Relaxed structures from a DFT study of C at the Σ17 (530)[001] symmetric tilt grain boundary in bcc Mo

They can include metastable forms and reference structures, such as a clean host or a free molecule. Learned potentials proposed many of the starting structures, and made any amorphous part.

A slab (1 C and 144 Mo atoms), relaxed in r2SCAN with the first 24 atoms held:
145
Lattice="9.4523 0 0 4.7262 9.186 0 0 0 38.2" pbc="T T F"
Mo 6.023 6.921 17.161
Mo 9.173 6.921 17.161
Mo 12.324 6.921 17.161
Mo 4.504 4.785 17.497
Mo 7.655 4.785 17.497
Mo 10.805 4.785 17.497
Mo 2.467 2.535 18.453
Mo 5.617 2.535 18.453
Mo 8.768 2.535 18.453
Mo 0.922 0.34 18.576
Mo 4.073 0.34 18.576
Mo 7.224 0.34 18.576
Mo 3.309 4.919 19.626
Mo 6.46 4.919 19.626
Mo 9.611 4.919 19.626
Mo 4.865 7.111 19.786
Mo 8.016 7.111 19.786
Mo 11.166 7.111 19.786
Mo 2.136 0.156 20.697
Mo 5.287 0.156 20.697
Mo 8.438 0.156 20.697
Mo 3.657 2.296 21.05
Mo 6.808 2.296 21.05
Mo 9.958 2.296 21.05
Mo 4.354 4.057 6.492
Mo 7.504 4.057 6.492
Mo 10.655 4.057 6.492
Mo 2.773 2.1 6.912
Mo 5.924 2.1 6.912
Mo 9.075 2.1 6.912
Mo 5.922 9.107 7.471
Mo 9.073 9.107 7.471
Mo 12.224 9.107 7.471
Mo 4.345 6.978 7.934
Mo 7.496 6.978 7.934
Mo 10.647 6.978 7.934
Mo 2.772 4.777 8.416
Mo 5.923 4.777 8.416
Mo 9.074 4.777 8.416
Mo 4.348 2.585 9.036
Mo 7.499 2.585 9.036
Mo 10.65 2.585 9.036
Mo 2.77 0.432 9.54
Mo 5.92 0.432 9.54
Mo 9.071 0.432 9.54
Mo 5.922 7.447 10.055
Mo 9.073 7.447 10.055
Mo 12.223 7.447 10.055
Mo 4.35 5.301 10.603
Mo 7.501 5.301 10.603
Mo 10.652 5.301 10.603
Mo 2.771 3.143 11.171
Mo 5.921 3.143 11.171
Mo 9.072 3.143 11.171
Mo 1.195 0.974 11.714
Mo 4.346 0.974 11.714
Mo 7.496 0.974 11.714
Mo 4.346 8.009 12.229
Mo 7.497 8.009 12.229
Mo 10.647 8.009 12.229
Mo 5.925 5.856 12.777
Mo 9.076 5.856 12.777
Mo 12.227 5.856 12.776
Mo 4.348 3.684 13.319
Mo 7.499 3.684 13.319
Mo 10.65 3.685 13.319
Mo 2.765 1.528 13.872
Mo 5.916 1.529 13.872
Mo 9.067 1.529 13.872
Mo 5.919 8.548 14.402
Mo 9.069 8.548 14.403
Mo 12.22 8.548 14.402
Mo 4.373 6.405 14.927
Mo 7.523 6.405 14.927
Mo 10.674 6.405 14.927
Mo 2.801 4.208 15.452
Mo 5.952 4.208 15.453
Mo 9.103 4.208 15.453
Mo 1.131 2.083 16.061
Mo 4.282 2.083 16.062
Mo 7.432 2.083 16.062
Mo 7.426 9.075 16.516
Mo 10.577 9.074 16.515
Mo 13.727 9.074 16.515
Mo 5.073 4.44 21.679
Mo 8.224 4.441 21.683
Mo 11.375 4.441 21.682
Mo 3.503 6.64 22.145
Mo 6.655 6.638 22.143
Mo 9.806 6.638 22.15
Mo 5.165 8.763 22.748
Mo 8.316 8.763 22.744
Mo 11.467 8.761 22.742
Mo 2.01 1.771 23.276
Mo 5.161 1.774 23.282
Mo 8.313 1.772 23.276
Mo 3.559 3.916 23.801
Mo 6.713 3.917 23.802
Mo 9.862 3.915 23.804
Mo 5.134 6.073 24.326
Mo 8.285 6.08 24.333
Mo 11.435 6.08 24.332
Mo 6.717 8.233 24.881
Mo 9.866 8.233 24.887
Mo 13.016 8.233 24.881
Mo 3.568 1.221 25.425
Mo 6.715 1.22 25.423
Mo 9.869 1.226 25.423
Mo 1.989 3.378 25.974
Mo 5.137 3.378 25.982
Mo 8.286 3.379 25.974
Mo 3.56 5.524 26.498
Mo 6.713 5.524 26.5
Mo 9.862 5.517 26.498
Mo 5.136 7.676 27.009
Mo 8.289 7.688 27.041
Mo 11.434 7.688 27.039
Mo 2.013 0.676 27.575
Mo 5.141 0.661 27.594
Mo 8.268 0.677 27.575
Mo 3.569 2.816 28.151
Mo 6.707 2.814 28.15
Mo 9.862 2.807 28.172
Mo 5.136 4.988 28.684
Mo 8.284 4.965 28.688
Mo 11.439 4.965 28.686
Mo 6.737 7.136 29.186
Mo 9.865 7.138 29.175
Mo 12.992 7.133 29.184
Mo 0.412 0.065 29.611
Mo 3.566 0.154 29.785
Mo 6.714 0.152 29.783
Mo 5.138 2.36 30.253
Mo 1.92 2.278 30.373
Mo 8.353 2.284 30.38
Mo 9.866 4.574 30.749
Mo 3.552 4.479 30.752
Mo 6.719 4.48 30.753
Mo 5.142 6.688 31.269
Mo 8.296 6.66 31.304
Mo 11.435 6.658 31.302
C 9.865 1.199 31.509
Mo 9.862 8.603 31.733
Mo 6.619 8.826 31.686
Mo 13.116 8.822 31.683

A slab (1 C and 144 Mo atoms), relaxed in r2SCAN with the first 24 atoms held:
145
Lattice="9.4523 0 0 4.7262 9.186 0 0 0 38.2" pbc="T T F"
Mo 6.023 6.921 17.161
Mo 9.173 6.921 17.161
Mo 12.324 6.921 17.161
Mo 4.504 4.785 17.497
Mo 7.655 4.785 17.497
Mo 10.805 4.785 17.497
Mo 2.467 2.535 18.453
Mo 5.617 2.535 18.453
Mo 8.768 2.535 18.453
Mo 0.922 0.34 18.576
Mo 4.073 0.34 18.576
Mo 7.224 0.34 18.576
Mo 3.309 4.919 19.626
Mo 6.46 4.919 19.626
Mo 9.611 4.919 19.626
Mo 4.865 7.111 19.786
Mo 8.016 7.111 19.786
Mo 11.166 7.111 19.786
Mo 2.136 0.156 20.697
Mo 5.287 0.156 20.697
Mo 8.438 0.156 20.697
Mo 3.657 2.296 21.05
Mo 6.808 2.296 21.05
Mo 9.958 2.296 21.05
Mo 4.353 4.06 6.492
Mo 7.504 4.059 6.492
Mo 10.655 4.059 6.492
Mo 2.773 2.103 6.912
Mo 5.923 2.103 6.912
Mo 9.074 2.103 6.912
Mo 5.922 9.109 7.471
Mo 9.072 9.109 7.471
Mo 12.223 9.109 7.471
Mo 4.345 6.98 7.934
Mo 7.495 6.98 7.934
Mo 10.646 6.98 7.934
Mo 2.772 4.78 8.416
Mo 5.922 4.78 8.416
Mo 9.073 4.779 8.416
Mo 4.348 2.587 9.036
Mo 7.499 2.587 9.036
Mo 10.649 2.587 9.036
Mo 2.769 0.434 9.539
Mo 5.92 0.434 9.539
Mo 9.071 0.434 9.54
Mo 5.922 7.449 10.055
Mo 9.072 7.449 10.055
Mo 12.223 7.449 10.055
Mo 4.35 5.303 10.603
Mo 7.501 5.303 10.603
Mo 10.651 5.303 10.603
Mo 2.77 3.145 11.171
Mo 5.921 3.145 11.171
Mo 9.072 3.145 11.171
Mo 1.195 0.975 11.714
Mo 4.345 0.975 11.714
Mo 7.496 0.975 11.714
Mo 4.346 8.011 12.229
Mo 7.496 8.011 12.229
Mo 10.647 8.011 12.229
Mo 5.925 5.857 12.777
Mo 9.076 5.858 12.777
Mo 12.227 5.858 12.777
Mo 4.348 3.686 13.319
Mo 7.499 3.686 13.319
Mo 10.649 3.686 13.319
Mo 2.765 1.53 13.872
Mo 5.916 1.53 13.871
Mo 9.067 1.53 13.872
Mo 5.918 8.549 14.402
Mo 9.069 8.549 14.402
Mo 12.22 8.549 14.403
Mo 4.372 6.407 14.928
Mo 7.523 6.406 14.928
Mo 10.674 6.407 14.927
Mo 2.802 4.209 15.452
Mo 5.953 4.209 15.453
Mo 9.103 4.209 15.452
Mo 1.131 2.084 16.062
Mo 4.282 2.083 16.062
Mo 7.432 2.084 16.062
Mo 7.426 9.075 16.515
Mo 10.576 9.075 16.515
Mo 13.727 9.075 16.515
Mo 5.073 4.441 21.679
Mo 8.224 4.44 21.679
Mo 11.375 4.44 21.679
Mo 3.502 6.638 22.144
Mo 9.806 6.638 22.143
Mo 6.653 6.638 22.151
Mo 5.164 8.768 22.747
Mo 8.317 8.767 22.745
Mo 11.466 8.764 22.746
Mo 2.012 1.774 23.281
Mo 5.162 1.771 23.276
Mo 8.314 1.77 23.275
Mo 3.561 3.916 23.805
Mo 6.712 3.91 23.794
Mo 9.864 3.916 23.803
Mo 5.135 6.082 24.329
Mo 8.284 6.082 24.329
Mo 11.436 6.078 24.339
Mo 6.716 8.24 24.881
Mo 9.866 8.229 24.881
Mo 13.016 8.23 24.882
Mo 3.566 1.228 25.431
Mo 6.718 1.218 25.424
Mo 9.871 1.229 25.432
Mo 1.987 3.376 25.991
Mo 5.133 3.376 25.968
Mo 8.294 3.375 25.965
Mo 3.555 5.522 26.501
Mo 6.713 5.534 26.463
Mo 9.869 5.522 26.498
Mo 5.138 7.701 27.028
Mo 8.291 7.702 27.029
Mo 11.441 7.679 27.045
Mo 5.14 0.648 27.575
Mo 8.294 0.648 27.574
Mo 1.991 0.666 27.595
Mo 6.717 2.813 28.139
Mo 3.571 2.824 28.169
Mo 9.863 2.825 28.172
Mo 5.167 4.998 28.629
Mo 8.261 4.997 28.629
Mo 11.439 4.967 28.693
Mo 9.862 7.119 29.191
Mo 13.02 7.118 29.192
Mo 6.715 7.158 29.18
Mo 6.716 0.114 29.772
Mo 0.413 0.153 29.769
Mo 3.569 0.153 29.768
Mo 5.197 2.242 30.232
Mo 8.227 2.243 30.231
Mo 1.986 2.397 30.272
Mo 3.954 4.467 30.809
Mo 6.717 4.524 30.802
Mo 9.479 4.463 30.81
C 11.442 4.377 31.121
Mo 11.437 6.571 31.249
Mo 5.164 6.775 31.34
Mo 8.267 6.772 31.336
Mo 6.718 8.682 31.731
Mo 9.9 8.65 31.727
Mo 12.992 8.659 31.723

A slab (1 C and 144 Mo atoms), relaxed in r2SCAN with the first 24 atoms held:
145
Lattice="9.4523 0 0 4.7262 9.186 0 0 0 38.2" pbc="T T F"
Mo 6.023 6.921 17.161
Mo 9.173 6.921 17.161
Mo 12.324 6.921 17.161
Mo 4.504 4.785 17.497
Mo 7.655 4.785 17.497
Mo 10.805 4.785 17.497
Mo 2.467 2.535 18.453
Mo 5.617 2.535 18.453
Mo 8.768 2.535 18.453
Mo 0.922 0.34 18.576
Mo 4.073 0.34 18.576
Mo 7.224 0.34 18.576
Mo 3.309 4.919 19.626
Mo 6.46 4.919 19.626
Mo 9.611 4.919 19.626
Mo 4.865 7.111 19.786
Mo 8.016 7.111 19.786
Mo 11.166 7.111 19.786
Mo 2.136 0.156 20.697
Mo 5.287 0.156 20.697
Mo 8.438 0.156 20.697
Mo 3.657 2.296 21.05
Mo 6.808 2.296 21.05
Mo 9.958 2.296 21.05
C 1.192 1.713 6.025
Mo 10.628 3.827 6.396
Mo 4.348 4.173 6.493
Mo 7.549 4.236 6.516
Mo 2.973 2.04 6.907
Mo 8.865 2.031 6.915
Mo 5.916 2.128 6.958
Mo 5.917 9.167 7.357
Mo 9.094 9.065 7.474
Mo 12.192 9.065 7.473
Mo 10.648 6.931 7.933
Mo 4.354 6.975 7.93
Mo 7.485 6.968 7.925
Mo 2.772 4.765 8.398
Mo 5.924 4.808 8.415
Mo 9.076 4.768 8.416
Mo 10.652 2.586 9.03
Mo 4.386 2.601 9.068
Mo 7.46 2.604 9.067
Mo 2.774 0.436 9.518
Mo 5.919 0.419 9.546
Mo 9.066 0.437 9.519
Mo 5.92 7.472 10.04
Mo 9.077 7.439 10.058
Mo 12.223 7.438 10.056
Mo 4.347 5.311 10.611
Mo 7.504 5.314 10.616
Mo 10.655 5.295 10.613
Mo 2.772 3.146 11.163
Mo 5.922 3.143 11.177
Mo 9.075 3.143 11.167
Mo 1.193 0.972 11.707
Mo 4.342 0.97 11.722
Mo 7.497 0.969 11.72
Mo 4.347 8.012 12.228
Mo 7.496 8.013 12.229
Mo 10.647 8.01 12.229
Mo 5.925 5.859 12.776
Mo 9.078 5.855 12.777
Mo 12.226 5.855 12.775
Mo 4.345 3.686 13.322
Mo 7.502 3.685 13.323
Mo 10.65 3.682 13.32
Mo 2.765 1.529 13.866
Mo 5.918 1.529 13.874
Mo 9.07 1.528 13.868
Mo 5.919 8.548 14.4
Mo 9.069 8.548 14.404
Mo 12.221 8.547 14.405
Mo 4.374 6.408 14.929
Mo 7.525 6.408 14.929
Mo 10.675 6.407 14.927
Mo 2.803 4.208 15.454
Mo 5.953 4.209 15.453
Mo 9.104 4.208 15.454
Mo 1.131 2.084 16.061
Mo 4.281 2.084 16.064
Mo 7.433 2.083 16.065
Mo 7.426 9.078 16.513
Mo 10.577 9.074 16.516
Mo 13.728 9.076 16.513
Mo 5.074 4.442 21.68
Mo 8.225 4.442 21.68
Mo 11.375 4.442 21.68
Mo 3.503 6.64 22.147
Mo 6.654 6.64 22.147
Mo 9.804 6.64 22.147
Mo 5.165 8.767 22.747
Mo 8.316 8.767 22.747
Mo 11.466 8.767 22.747
Mo 2.011 1.775 23.276
Mo 5.162 1.774 23.276
Mo 8.313 1.774 23.276
Mo 3.561 3.919 23.8
Mo 6.712 3.918 23.8
Mo 9.863 3.919 23.8
Mo 5.134 6.085 24.33
Mo 8.285 6.085 24.33
Mo 11.436 6.084 24.33
Mo 6.717 8.241 24.885
Mo 9.867 8.241 24.885
Mo 13.018 8.241 24.885
Mo 3.567 1.226 25.427
Mo 6.718 1.226 25.427
Mo 9.869 1.226 25.427
Mo 1.988 3.38 25.973
Mo 5.139 3.38 25.973
Mo 8.289 3.38 25.973
Mo 3.562 5.53 26.489
Mo 6.713 5.53 26.489
Mo 9.864 5.53 26.489
Mo 5.138 7.7 27.032
Mo 8.288 7.7 27.032
Mo 11.439 7.7 27.032
Mo 1.991 0.672 27.6
Mo 5.142 0.672 27.6
Mo 8.293 0.672 27.6
Mo 3.563 2.817 28.148
Mo 6.714 2.817 28.148
Mo 9.865 2.817 28.148
Mo 5.137 4.989 28.663
Mo 8.288 4.989 28.663
Mo 11.439 4.989 28.663
Mo 6.716 7.142 29.167
Mo 9.867 7.142 29.167
Mo 13.017 7.142 29.167
Mo 0.413 0.148 29.788
Mo 3.564 0.148 29.788
Mo 6.715 0.148 29.788
Mo 1.986 2.349 30.268
Mo 5.137 2.349 30.268
Mo 8.287 2.349 30.268
Mo 3.563 4.478 30.732
Mo 6.714 4.478 30.732
Mo 9.865 4.478 30.732
Mo 5.14 6.656 31.29
Mo 8.291 6.656 31.29
Mo 11.442 6.656 31.29
Mo 6.72 8.614 31.71
Mo 9.871 8.614 31.71
Mo 13.022 8.614 31.71

A slab (1 C and 143 Mo atoms), relaxed in r2SCAN with the first 24 atoms held:
144
Lattice="9.4523 0 0 4.7262 9.186 0 0 0 38.2" pbc="T T F"
Mo 6.023 6.921 17.161
Mo 9.173 6.921 17.161
Mo 12.324 6.921 17.161
Mo 4.504 4.785 17.497
Mo 7.655 4.785 17.497
Mo 10.805 4.785 17.497
Mo 2.467 2.535 18.453
Mo 5.617 2.535 18.453
Mo 8.768 2.535 18.453
Mo 0.922 0.34 18.576
Mo 4.073 0.34 18.576
Mo 7.224 0.34 18.576
Mo 3.309 4.919 19.626
Mo 6.46 4.919 19.626
Mo 9.611 4.919 19.626
Mo 4.865 7.111 19.786
Mo 8.016 7.111 19.786
Mo 11.166 7.111 19.786
Mo 2.136 0.156 20.697
Mo 5.287 0.156 20.697
Mo 8.438 0.156 20.697
Mo 3.657 2.296 21.05
Mo 6.808 2.296 21.05
Mo 9.958 2.296 21.05
Mo 4.354 4.058 6.492
Mo 7.504 4.058 6.492
Mo 10.655 4.059 6.492
Mo 2.773 2.101 6.912
Mo 5.924 2.101 6.912
Mo 9.075 2.101 6.912
Mo 5.922 9.108 7.471
Mo 9.073 9.108 7.471
Mo 12.224 9.107 7.471
Mo 4.345 6.979 7.934
Mo 7.496 6.979 7.934
Mo 10.647 6.979 7.934
Mo 2.772 4.779 8.415
Mo 5.923 4.779 8.415
Mo 9.074 4.779 8.415
Mo 4.348 2.586 9.036
Mo 7.499 2.586 9.036
Mo 10.65 2.586 9.036
Mo 2.77 0.433 9.54
Mo 5.92 0.433 9.54
Mo 9.071 0.433 9.54
Mo 5.922 7.448 10.055
Mo 9.073 7.448 10.055
Mo 12.224 7.448 10.055
Mo 4.35 5.302 10.603
Mo 7.501 5.302 10.603
Mo 10.652 5.302 10.603
Mo 2.771 3.144 11.171
Mo 5.921 3.145 11.17
Mo 9.072 3.145 11.171
Mo 1.195 0.975 11.714
Mo 4.346 0.974 11.714
Mo 7.496 0.975 11.714
Mo 4.346 8.01 12.229
Mo 7.497 8.01 12.229
Mo 10.647 8.01 12.229
Mo 5.926 5.857 12.776
Mo 9.076 5.857 12.777
Mo 12.227 5.857 12.776
Mo 4.348 3.685 13.319
Mo 7.499 3.685 13.319
Mo 10.65 3.685 13.319
Mo 2.765 1.529 13.872
Mo 5.916 1.53 13.871
Mo 9.067 1.529 13.872
Mo 5.919 8.549 14.402
Mo 9.069 8.549 14.403
Mo 12.22 8.548 14.402
Mo 4.372 6.406 14.927
Mo 7.523 6.406 14.927
Mo 10.674 6.406 14.927
Mo 2.801 4.208 15.453
Mo 5.952 4.208 15.452
Mo 9.103 4.208 15.453
Mo 1.131 2.083 16.062
Mo 4.282 2.083 16.062
Mo 7.432 2.083 16.061
Mo 7.425 9.075 16.515
Mo 10.576 9.075 16.514
Mo 13.727 9.075 16.515
Mo 5.073 4.444 21.681
Mo 8.222 4.442 21.68
Mo 11.374 4.441 21.679
Mo 3.502 6.641 22.147
Mo 6.655 6.641 22.148
Mo 9.805 6.641 22.15
Mo 5.164 8.766 22.748
Mo 8.314 8.768 22.746
Mo 11.466 8.767 22.745
Mo 2.012 1.775 23.279
Mo 5.163 1.777 23.277
Mo 8.313 1.774 23.278
Mo 3.561 3.92 23.8
Mo 6.712 3.921 23.801
Mo 9.863 3.917 23.796
Mo 5.135 6.081 24.332
Mo 8.283 6.085 24.329
Mo 11.436 6.085 24.329
Mo 6.713 8.241 24.884
Mo 9.867 8.245 24.886
Mo 13.02 8.241 24.886
Mo 3.565 1.232 25.433
Mo 6.718 1.23 25.431
Mo 9.868 1.227 25.419
Mo 1.988 3.378 25.97
Mo 5.136 3.377 25.979
Mo 8.287 3.379 25.973
Mo 3.563 5.532 26.499
Mo 6.708 5.532 26.498
Mo 9.863 5.519 26.477
Mo 5.135 7.706 27.032
Mo 8.279 7.706 27.026
Mo 11.446 7.708 27.027
Mo 2.005 0.679 27.587
Mo 5.141 0.663 27.619
Mo 8.28 0.68 27.588
Mo 9.864 2.816 28.147
Mo 3.566 2.824 28.164
Mo 6.706 2.819 28.161
Mo 5.136 5.001 28.672
Mo 8.277 4.972 28.67
Mo 11.446 4.972 28.669
Mo 9.862 7.085 29.059
Mo 6.733 7.162 29.199
Mo 12.995 7.163 29.202
Mo 0.413 0.158 29.732
Mo 3.632 0.157 29.844
Mo 6.645 0.153 29.848
Mo 5.142 2.417 30.236
Mo 2.002 2.325 30.299
Mo 8.275 2.322 30.302
Mo 9.86 4.486 30.735
Mo 3.537 4.504 30.761
Mo 6.733 4.507 30.757
C 9.863 8.205 30.952
Mo 8.34 6.726 31.224
Mo 11.389 6.721 31.219
Mo 5.139 6.633 31.259
Mo 6.513 8.749 31.707
Mo 13.218 8.772 31.701
